Relaxed crystal structures

Nd2(C2H10N2)(SO4)4 (P-1), relaxed in r2SCAN+D4:
{"group": "P-1", "cell": {"a": 5.454, "b": 7.172, "c": 9.709, "alpha": 86.58, "beta": 82.61, "gamma": 80.14}, "sites": [["N", "2i", 0.2197, 0.2668, 0.008], ["H", "2i", 0.0635, 0.4379, 0.8489], ["H", "2i", 0.0904, 0.1766, 0.024], ["H", "2i", 0.261, 0.5415, 0.9414], ["H", "2i", 0.2924, 0.2773, 0.0998], ["H", "2i", 0.3656, 0.2099, 0.9373], ["Nd", "2i", 0.2061, 0.221, 0.4594], ["C", "2i", 0.1126, 0.4561, 0.9518], ["S", "2i", 0.2909, 0.841, 0.7451], ["S", "2i", 0.2997, 0.7141, 0.3354], ["O", "2i", 0.1004, 0.7392, 0.7035], ["O", "2i", 0.1265, 0.5751, 0.387], ["O", "2i", 0.155, 0.8967, 0.3939], ["O", "2i", 0.2006, 0.9368, 0.8736], ["O", "2i", 0.3409, 0.7291, 0.1854], ["O", "2i", 0.3688, 0.9733, 0.6283], ["O", "2i", 0.466, 0.3409, 0.6018], ["O", "2i", 0.4717, 0.2949, 0.2418]]}

Nd2O2(CN2) (P-3m1), relaxed in r2SCAN+D4:
{"group": "P-3m1", "cell": {"a": 3.894, "c": 8.328}, "sites": [["Nd", "2d", "1/3", "2/3", 0.1809], ["O", "2d", "1/3", "2/3", 0.8966], ["C", "1b", 0, 0, 0.5], ["N", "2c", 0, 0, 0.3526]]}

Y2O2(CO3) (Cmcm), relaxed in r2SCAN+D4:
{"group": "Cmcm", "cell": {"a": 3.753, "b": 6.825, "c": 15.048}, "sites": [["Y", "8f", 0, 0.3347, 0.0933], ["O", "8f", 0, 0.3369, 0.9424], ["C", "4c", 0, 0.0715, 0.25], ["O", "8f", 0, 0.9831, 0.1743], ["O", "4c", 0, 0.2571, 0.25]]}

La2O2(CO3) (C2/c), relaxed in r2SCAN+D4:
{"group": "C2/c", "cell": {"a": 12.196, "b": 7.044, "c": 16.474, "beta": 104.28}, "sites": [["La", "8f", 0.0518, 0.0872, 0.4052], ["La", "8f", 0.1137, 0.4184, 0.5969], ["La", "8f", 0.2163, 0.419, 0.9055], ["C", "4e", 0, 0.8043, 0.25], ["C", "8f", 0.1929, 0.223, 0.2498], ["O", "4e", 0, 0.9858, 0.25], ["O", "8f", 0.0235, 0.2838, 0.8206], ["O", "8f", 0.0667, 0.4157, 0.4475], ["O", "8f", 0.103, 0.0815, 0.5591], ["O", "8f", 0.1245, 0.2685, 0.1799], ["O", "8f", 0.1742, 0.266, 0.321], ["O", "8f", 0.2832, 0.1318, 0.2486], ["O", "8f", 0.2296, 0.0844, 0.9407]]}

Y2O2(CO3) (C2/c), relaxed in r2SCAN+D4:
{"group": "C2/c", "cell": {"a": 11.524, "b": 6.659, "c": 15.565, "beta": 104.44}, "sites": [["Y", "8f", 0.0525, 0.0901, 0.4079], ["Y", "8f", 0.1129, 0.4193, 0.5967], ["Y", "8f", 0.2147, 0.4216, 0.9088], ["C", "4e", 0, 0.7937, 0.25], ["C", "8f", 0.1879, 0.2279, 0.2498], ["O", "4e", 0, 0.9845, 0.25], ["O", "8f", 0.0241, 0.2995, 0.8245], ["O", "8f", 0.0685, 0.4138, 0.451], ["O", "8f", 0.104, 0.0781, 0.5617], ["O", "8f", 0.1128, 0.2798, 0.178], ["O", "8f", 0.1723, 0.2688, 0.3268], ["O", "8f", 0.218, 0.3677, 0.7544], ["O", "8f", 0.2282, 0.0865, 0.9378]]}

AlH3SiCO3 (R-3), relaxed in r2SCAN+D4:
{"group": "R-3", "cell": {"a": 4.694, "c": 29.697}, "sites": [["Al", "6c", 0, 0, 0.3333], ["Si", "6c", 0, 0, 0.0548], ["C", "6c", 0, 0, 0.1167], ["O", "18f", 0.3305, 0, 0.0353], ["H", "18f", 0.7806, -0.0034, 0.1296]]}

AlGeH3CO3 (R-3), relaxed in r2SCAN+D4:
{"group": "R-3", "cell": {"a": 4.808, "c": 30.227}, "sites": [["Al", "6c", 0, 0, 0.3333], ["Ge", "6c", 0, 0, 0.0556], ["C", "6c", 0, 0, 0.119], ["O", "18f", 0.3453, 0, 0.0345], ["H", "18f", 0.7829, -0.0068, 0.1309]]}

GaGeH3CO3 (R-3), relaxed in r2SCAN+D4:
{"group": "R-3", "cell": {"a": 4.94, "c": 30.161}, "sites": [["Ga", "6c", 0, 0, 0.3333], ["Ge", "6c", 0, 0, 0.0568], ["C", "6c", 0, 0, 0.1203], ["O", "18f", 0.3387, 0, 0.0364], ["H", "18f", 0.787, -0.01, 0.1321]]}

ScGeH3CO3 (R-3), relaxed in r2SCAN+D4:
{"group": "R-3", "cell": {"a": 5.216, "c": 29.824}, "sites": [["Sc", "6c", 0, 0, 0.3333], ["Ge", "6c", 0, 0, 0.0584], ["C", "6c", 0, 0, 0.1228], ["O", "18f", 0.3208, 0, 0.0378], ["H", "18f", 0.7952, -0.0166, 0.1348]]}

GaGeH3CO3 (P-1), relaxed in r2SCAN+D4:
{"group": "P-1", "cell": {"a": 4.896, "b": 5.151, "c": 9.52, "alpha": 96.65, "beta": 87.9, "gamma": 111.1}, "sites": [["Ga", "2i", 0.1804, 0.2095, 0.1019], ["O", "2i", 0.7874, 0.956, 0.0831], ["O", "2i", 0.3731, 0.1308, 0.2392], ["O", "2i", 0.226, 0.5722, 0.1198], ["Ge", "2i", 0.4985, 0.8521, 0.2123], ["C", "2i", 0.6685, 0.7965, 0.3791], ["H", "2i", 0.5077, 0.7374, 0.4625], ["H", "2i", 0.8445, -0.009, 0.4152], ["H", "2i", 0.7569, 0.6316, 0.351]]}

GaGeH3CO3 (P-31c), relaxed in r2SCAN+D4:
{"group": "P-31c", "cell": {"a": 4.94, "c": 20.107}, "sites": [["Ga", "2a", 0, 0, 0.25], ["Ga", "2d", "2/3", "1/3", 0.25], ["Ge", "4f", "1/3", "2/3", 0.3351], ["C", "4f", "1/3", "2/3", 0.4305], ["O", "12i", 0.672, 0.6667, 0.3045], ["H", "12i", 0.1303, 0.6766, 0.4482]]}
